Relaxed surfaces of LaCa5Co6N6 (C222)

Miller indices refer to the conventional cell with roughly a = 5.0 Å, b = 15.1 Å, c = 7.2 Å. A slab's termination, or an adsorbate's site, needn't be the most stable one. Unless it was free, the lattice is the bulk crystal's, which may come from another functional.

A (001) slab (20 Ca, 24 Co, 4 La and 24 N atoms, net moment 1.7 μB), relaxed in r2SCAN:
72
Lattice="5.0464 0 0 0 15.1368 0 0 0 29.9863" pbc="T T F"
Ca 2.523 7.568 8.008
Ca 2.398 2.528 8.062
Ca 2.648 12.608 8.062
Co 2.523 0 9.608
N 3.652 1.383 9.645
Co 4.973 2.602 9.622
Co 2.509 5.046 9.617
N 3.728 6.359 9.635
Co 0 7.568 9.59
N 1.318 8.778 9.635
Co 2.538 10.091 9.617
Co 0.074 12.535 9.622
N 1.394 13.753 9.645
N 1.265 3.769 9.672
N 3.782 11.368 9.672
La 0 0 11.251
Ca 5.024 5.03 11.352
Ca 0.022 10.107 11.352
Ca 2.494 2.6 11.467
La 2.523 7.568 11.491
Ca 2.552 12.537 11.467
Co 2.523 0 13.186
N 1.249 1.259 13.181
Co 5.037 2.534 13.207
N 3.782 3.798 13.223
N 1.264 11.339 13.223
Co 0.009 12.603 13.207
N 3.798 13.878 13.181
Co 2.508 5.035 13.258
N 1.234 6.284 13.283
Co 0 7.568 13.289
N 3.813 8.853 13.283
Co 2.538 10.101 13.258
Ca 0 0 14.927
Ca 2.501 2.538 14.985
Ca 5.024 5.03 15.002
Ca 0.023 10.107 15.002
Ca 2.546 12.598 14.985
Ca 2.523 7.568 15.06
Co 2.523 0 16.697
N 3.757 1.284 16.703
Co 5.031 2.533 16.728
Co 0.015 12.604 16.728
N 1.29 13.853 16.703
N 1.259 3.77 16.764
Co 2.514 5.034 16.779
N 3.772 6.309 16.805
Co 0 7.568 16.8
N 1.274 8.828 16.805
Co 2.532 10.103 16.779
N 3.787 11.366 16.764
La 0 0 18.496
Ca 5.017 4.969 18.52
Ca 0.029 10.168 18.52
Ca 2.501 2.539 18.634
Ca 2.545 12.598 18.634
La 2.523 7.568 18.736
N 3.788 3.8 20.314
N 1.129 6.185 20.341
N 3.917 8.952 20.341
N 1.258 11.337 20.314
Co 2.523 0 20.396
N 1.205 1.21 20.351
Co 5.032 2.522 20.37
Co 2.449 4.967 20.364
Co 0 7.568 20.378
Co 2.597 10.17 20.364
Co 0.014 12.614 20.37
N 3.841 13.927 20.351
Ca 4.922 5.04 21.924
Ca 0.125 10.097 21.924
Ca 0 0 21.978

A (001) slab (20 Ca, 24 Co, 4 La and 24 N atoms), relaxed in r2SCAN with the first 36 atoms held:
72
Lattice="5.0464 0 0 0 15.1368 0 0 0 28.2284" pbc="T T F"
La 0 0 11.407
Ca 2.523 2.577 11.407
Ca 0 4.991 11.407
La 2.523 7.568 11.407
Ca 0 10.146 11.407
Ca 2.523 12.559 11.407
Co 2.523 0 13.235
N 1.275 1.278 13.235
Co 0.007 2.539 13.224
N 3.785 3.784 13.217
Co 2.516 5.03 13.224
N 1.248 6.291 13.235
Co 0 7.568 13.235
N 3.798 8.846 13.235
Co 2.531 10.107 13.224
N 1.262 11.353 13.217
Co 5.039 12.598 13.224
N 3.772 13.859 13.235
Ca 0 0 14.993
Ca 2.523 2.54 14.993
Ca 0 5.028 14.993
Ca 2.523 7.568 14.993
Ca 0 10.109 14.993
Ca 2.523 12.597 14.993
Co 2.523 0 16.751
N 3.772 1.278 16.751
Co 5.039 2.539 16.762
N 1.262 3.784 16.769
Co 2.531 5.03 16.762
N 3.798 6.291 16.751
Co 0 7.568 16.751
N 1.248 8.846 16.751
Co 2.516 10.107 16.762
N 3.785 11.353 16.769
Co 0.007 12.598 16.762
N 1.275 13.859 16.751
Ca 0 0 7.872
Ca 2.507 2.529 7.927
Ca 0.016 5.039 7.927
Ca 2.523 7.568 7.872
Ca 5.03 10.098 7.927
Ca 2.539 12.607 7.927
Co 2.523 0 9.534
Co 5.041 2.536 9.548
Co 2.529 5.033 9.548
Co 0 7.568 9.534
Co 2.518 10.104 9.548
Co 0.005 12.601 9.548
N 3.77 1.278 9.558
N 1.262 3.784 9.593
N 3.799 6.29 9.557
N 1.247 8.847 9.557
N 3.785 11.353 9.593
N 1.276 13.858 9.558
Ca 2.538 2.554 18.622
Ca 5.032 5.014 18.622
Ca 0.014 10.123 18.622
Ca 2.509 12.582 18.622
La 0 0 18.68
La 2.523 7.568 18.68
Co 2.523 0 20.329
N 1.287 1.306 20.287
N 3.785 3.784 20.288
N 1.237 6.262 20.287
Co 0 7.568 20.329
N 3.81 8.875 20.287
N 1.262 11.353 20.288
N 3.76 13.83 20.287
Co 0.037 2.58 20.387
Co 2.486 4.989 20.387
Co 2.56 10.148 20.387
Co 5.01 12.557 20.387

A (130) slab (30 Ca, 36 Co, 6 La and 36 N atoms), relaxed in r2SCAN with the first 36 atoms held:
108
Lattice="7.1731 0 0 0 21.4083 0 0 0 24.6195" pbc="T T F"
Co 1.829 1.783 11.409
Co 5.344 1.783 11.409
N 5.345 3.569 11.43
Co 1.817 5.367 11.415
Co 5.356 5.357 11.425
N 5.363 7.135 11.409
Co 1.817 8.902 11.403
Co 5.356 8.913 11.393
N 5.345 10.701 11.388
Co 1.829 12.487 11.409
Co 5.344 12.487 11.409
N 5.345 14.273 11.43
Co 1.817 16.071 11.415
Co 5.356 16.061 11.425
N 5.363 17.839 11.409
Co 1.817 19.607 11.403
Co 5.356 19.617 11.393
N 5.345 21.405 11.388
La 0 -0.002 13.193
Ca 3.587 -0.002 13.193
N 1.829 1.803 13.195
Ca 0 3.605 13.231
Ca 3.587 3.579 13.205
N 1.81 5.35 13.193
Ca 0 7.096 13.154
Ca 3.587 7.122 13.181
N 1.829 8.898 13.191
La 0 10.702 13.193
Ca 3.587 10.702 13.193
N 1.829 12.507 13.195
Ca 0 14.309 13.231
Ca 3.587 14.283 13.205
N 1.81 16.055 13.193
Ca 0 17.8 13.154
Ca 3.587 17.826 13.181
N 1.829 19.602 13.191
N 3.808 10.694 7.56
N 3.808 21.398 7.56
Co 4.682 1.784 7.657
Co 4.729 8.945 7.65
Co 4.682 12.488 7.657
Co 4.728 19.649 7.65
Co 4.952 5.396 7.766
N 5.113 7.186 7.817
Co 4.952 16.1 7.766
N 5.113 17.89 7.817
N 5.124 3.564 7.867
N 5.124 14.268 7.867
Co 2.344 1.173 8.025
Co 2.431 5.359 7.994
Co 2.374 9.423 8.026
Co 2.345 11.877 8.025
Co 2.431 16.063 7.994
Co 2.374 20.128 8.026
La 7.044 3.555 9.335
Ca 7.079 7.191 9.347
La 7.044 14.259 9.335
Ca 7.079 17.895 9.347
Ca 7.124 10.656 9.483
Ca 7.123 21.36 9.483
N 1.672 1.775 9.62
N 1.668 5.358 9.613
N 1.684 8.911 9.624
N 1.672 12.479 9.62
N 1.668 16.062 9.613
N 1.684 19.615 9.624
Ca 3.517 3.513 9.698
Ca 3.573 7.205 9.681
Ca 3.517 14.217 9.698
Ca 3.573 17.909 9.681
Ca 3.52 10.685 9.971
Ca 3.52 21.39 9.971
Co 1.812 1.791 14.976
Co 1.786 5.357 14.966
Co 1.796 8.897 14.971
Co 1.812 12.495 14.976
Co 1.786 16.061 14.966
Co 1.796 19.601 14.971
N 5.347 -0.001 15.102
Co 5.35 1.787 15.12
N 5.356 3.565 15.099
Co 5.373 5.343 15.107
N 5.392 7.132 15.093
Co 5.369 8.918 15.107
N 5.347 10.703 15.102
Co 5.35 12.491 15.12
N 5.356 14.269 15.099
Co 5.373 16.047 15.107
N 5.392 17.836 15.093
Co 5.369 19.623 15.107
N 1.801 1.776 16.733
N 1.745 5.389 16.745
N 1.749 8.879 16.747
N 1.801 12.48 16.733
N 1.745 16.093 16.745
N 1.749 19.583 16.747
Ca 0.113 0.042 16.82
Ca 0.118 3.519 16.757
Ca 3.456 3.568 16.8
Ca 3.496 7.126 16.758
Ca 0.113 10.746 16.82
Ca 3.444 10.697 16.804
Ca 0.118 14.223 16.757
Ca 3.456 14.272 16.8
Ca 3.496 17.83 16.758
Ca 3.444 21.401 16.804
La 0.104 7.128 16.881
La 0.104 17.832 16.882

A (111) slab (30 Ca, 36 Co, 6 La and 36 N atoms, net moment 0.9 μB), relaxed in r2SCAN with the first 38 atoms held:
108
Lattice="8.7704 0 0 2.9036 15.6894 0 0 0 27.5859" pbc="T T F"
Co 4.371 6.493 11.802
Co 5.823 14.338 11.802
Ca 5.867 3.729 12.139
Ca 7.319 11.574 12.139
Co 7.357 1.09 12.497
N 3.653 4.992 12.451
N 8.081 4.975 12.511
Co 8.809 8.935 12.497
N 5.105 12.836 12.451
N 9.533 12.82 12.511
Ca 1.482 6.216 12.817
Ca 2.933 14.061 12.817
Co 2.933 3.501 13.126
Co 4.385 11.345 13.126
Ca 4.415 0.858 13.495
Ca 5.867 8.703 13.495
N 2.208 2.025 13.803
N 6.622 2.02 13.822
Co 7.362 5.939 13.832
N 3.66 9.87 13.803
N 8.073 9.864 13.822
Co 8.814 13.784 13.832
Ca 8.8 3.223 14.14
Ca 10.252 11.067 14.14
Co 1.473 0.551 14.473
Co 2.924 8.396 14.473
La 4.415 5.673 14.808
La 5.867 13.518 14.808
N 2.186 6.908 15.135
N 3.638 14.753 15.135
Co 5.897 2.947 15.155
N 6.644 6.903 15.153
Co 7.349 10.792 15.155
N 8.096 14.748 15.153
Ca 7.348 0.279 15.476
Ca 8.8 8.124 15.476
Co 1.467 5.407 15.784
Co 2.919 13.252 15.784
Ca 9.05 5.1 8.226
Ca 10.451 12.874 8.158
Co 8.316 15.613 8.258
Co 1.506 2.153 8.527
Co 2.875 9.914 8.545
N 8.15 13.851 8.47
N 6.775 5.906 8.691
Ca 4.508 7.097 8.658
Ca 5.66 14.934 8.661
N 2.388 6.082 8.769
N 3.672 13.829 8.764
Co 6.019 4.422 9.2
Co 7.447 12.36 9.151
Ca 7.478 1.894 9.517
Ca 8.855 9.755 9.525
N 5.237 2.931 9.742
N 0.812 3.197 9.801
N 6.697 10.895 9.822
N 2.174 11.012 9.777
Co 1.6 7.118 9.886
Co 2.955 14.89 9.91
Ca 3.08 4.27 10.038
Ca 4.461 12.075 10.055
Co 4.446 1.453 10.19
Co 5.876 9.446 10.427
La 7.335 6.737 10.791
La 8.768 14.563 10.854
N 3.597 0.097 11.035
N 5.085 7.969 11.077
N 8.106 0.2 11.199
Co 8.835 4.042 11.181
N 9.571 8.068 11.176
Co 10.253 11.89 11.161
Ca 1.526 1.358 11.483
Ca 2.971 9.205 11.49
Ca 4.372 10.487 16.136
Ca 2.905 2.647 16.155
N 5.155 3.828 16.468
Co 5.911 7.829 16.491
N 6.6 11.656 16.495
N 2.211 11.788 16.522
Co 7.338 15.677 16.479
N 0.802 3.951 16.554
Ca 7.367 5.141 16.747
Ca 8.784 12.974 16.771
Co 10.221 10.308 17.169
Co 8.724 2.566 17.334
Ca 2.87 7.721 17.566
Ca 4.223 15.512 17.573
Co 4.383 4.835 17.705
N 7.914 1.082 17.789
N 9.417 8.854 17.761
Co 5.715 12.553 17.766
N 3.658 0.824 17.851
N 5.211 8.715 17.862
Ca 7.321 9.998 18.13
Ca 5.761 2.188 18.179
Co 10.048 15.271 18.336
Co 8.67 7.368 18.389
N 3.587 5.891 18.843
N 4.833 13.614 18.823
N 9.339 13.777 18.91
La 1.573 4.804 19.022
N 7.935 5.9 19.029
Co 4.558 9.882 19.041
La 2.706 12.609 18.996
Co 2.939 1.854 19.121
Co 7.843 4.107 19.276
Ca 7.084 14.56 19.306
Ca 5.704 6.796 19.378

A (101) slab (30 Ca, 36 Co, 6 La and 36 N atoms, net moment 6 μB), relaxed in r2SCAN:
108
Lattice="8.7704 0 0 0 15.1368 0 0 0 28.0628" pbc="T T F"
Co 7.365 7.53 7.867
Co 7.367 12.559 7.889
Co 7.277 2.641 8.025
La 0.277 0.128 8.631
Ca 0.348 10.238 8.747
Ca 0.347 5.14 8.75
Ca 4.445 7.33 8.799
Ca 4.486 12.413 8.829
Ca 4.451 2.258 8.89
N 6.781 6.195 8.926
N 6.763 11.264 8.938
N 6.8 1.206 9.003
N 2.296 1.288 9.094
N 2.369 6.376 9.114
N 2.385 11.46 9.116
Co 5.976 4.853 9.756
Co 5.945 9.982 9.81
Co 5.971 15.022 9.838
Co 1.576 7.657 9.949
Co 1.541 12.721 9.925
Co 1.548 2.603 9.972
N 5.143 3.686 10.828
N 5.115 8.75 10.815
N 5.142 13.792 10.83
Ca 7.415 2.571 10.949
Ca 2.997 5.035 10.904
La 7.393 7.556 10.887
N 0.79 8.949 10.925
Ca 2.997 10.113 10.912
Ca 7.403 12.57 10.9
N 0.721 13.993 10.892
Ca 2.954 15.12 10.929
N 0.777 3.88 10.955
Co 4.408 2.522 11.945
Co 4.411 7.55 11.919
Co 4.422 12.597 11.938
Co 0.023 0.064 11.96
Co 0.051 5.072 12.019
Co 0.056 10.15 11.986
Ca 1.491 12.647 12.948
N 3.669 1.293 13.006
N 8.088 1.302 13.032
Ca 1.496 2.569 13.002
Ca 5.884 4.976 12.959
N 3.699 6.297 12.975
Ca 1.502 7.594 12.971
Ca 5.888 10.139 12.954
N 3.695 11.367 12.993
N 8.082 11.388 13.02
La 5.872 15.121 12.979
N 8.094 6.318 13.062
Co 2.93 0.022 14.009
Co 2.948 5.049 14.008
Co 2.943 10.122 14.009
Co 7.339 2.553 14.054
Co 7.352 7.59 14.054
Co 7.333 12.618 14.055
N 2.2 3.82 15.043
N 2.194 8.87 15.031
N 2.188 13.887 15.001
Ca 0.009 0.026 15.092
Ca 4.394 2.571 15.109
N 6.587 3.799 15.069
Ca 0.02 5.078 15.115
La 4.41 7.553 15.083
N 6.613 8.862 15.056
Ca 0.015 10.138 15.061
Ca 4.397 12.545 15.104
N 6.583 13.866 15.088
Co 1.46 12.641 16.044
Co 1.456 2.582 16.077
Co 5.86 5.029 16.125
Co 1.488 7.633 16.103
Co 5.874 10.09 16.118
Co 5.871 15.118 16.144
N 0.721 1.381 17.138
Ca 7.328 7.552 17.134
Ca 2.867 10.139 17.114
N 0.734 11.449 17.108
N 5.166 1.182 17.248
Ca 7.284 2.545 17.151
Ca 2.879 5.002 17.162
N 5.14 6.224 17.232
N 0.791 6.425 17.171
N 5.138 11.254 17.234
Ca 7.285 12.603 17.159
La 2.889 15.125 17.175
Co 8.706 0.088 18.114
Co 8.741 5.153 18.138
Co 8.734 10.171 18.09
Co 4.31 7.454 18.225
Co 4.337 2.414 18.253
Co 4.306 12.421 18.306
N 7.896 3.892 18.946
N 7.913 13.944 18.949
N 7.986 8.857 18.968
N 3.519 3.696 19.125
N 3.481 8.775 19.06
N 3.5 13.764 19.137
Ca 5.795 4.845 19.234
Ca 5.831 9.826 19.173
Ca 1.163 2.67 19.316
Ca 1.165 12.708 19.313
Ca 5.837 14.898 19.264
La 1.234 7.697 19.432
Co 3.005 10.21 20.038
Co 2.914 4.99 20.174
Co 2.917 15.098 20.195
